Relaxed surfaces of AgZn2BO4 (Pmn21)

Miller indices refer to the conventional cell with roughly a = 6.5 Å, b = 5.3 Å, c = 4.9 Å. A slab's termination, or an adsorbate's site, needn't be the most stable one. Unless it was free, the lattice is the bulk crystal's, which may come from another functional.

A (010) slab (6 Ag, 6 B, 24 O and 12 Zn atoms), relaxed in r2SCAN:
48
Lattice="5.0559 0 0 0 6.602 0 0 0 28.5837" pbc="T T F"
O 2.66 3.301 7.245
Ag 4.994 3.301 7.271
O 3.624 0 7.997
B 4.993 0 8.199
Zn 2.597 1.702 8.235
Zn 2.597 4.9 8.235
O 0.611 1.194 8.391
O 0.611 5.408 8.391
O 3.2 2.091 10.161
O 3.2 4.511 10.161
Zn 0.064 1.707 10.293
Zn 0.064 4.895 10.293
O 1.138 3.301 10.489
B 2.598 3.301 10.756
Ag 2.542 0 10.859
O 0.263 0 11.314
O 2.811 3.301 12.246
Ag 0.025 3.301 12.718
B 0.059 0 12.805
O 3.658 0 13.091
Zn 2.606 1.646 13.313
Zn 2.606 4.956 13.313
O 0.677 1.199 13.409
O 0.677 5.403 13.409
O 3.205 2.102 15.174
O 3.205 4.501 15.174
Zn 0.079 1.655 15.27
Zn 0.079 4.947 15.27
O 1.13 3.301 15.492
B 2.587 3.301 15.779
Ag 2.553 0 15.866
O 0.283 0 16.338
O 2.791 3.301 17.27
Ag 0.014 3.301 17.724
B 0.07 0 17.827
O 3.665 0 18.095
Zn 2.592 1.594 18.29
Zn 2.592 5.008 18.29
O 0.672 1.21 18.423
O 0.672 5.392 18.423
O 3.139 2.107 20.193
O 3.139 4.495 20.193
Zn 0.069 1.599 20.349
Zn 0.069 5.003 20.349
B 2.465 3.301 20.385
O 1.096 3.301 20.587
O 0.132 0 21.339
Ag 2.467 0 21.313
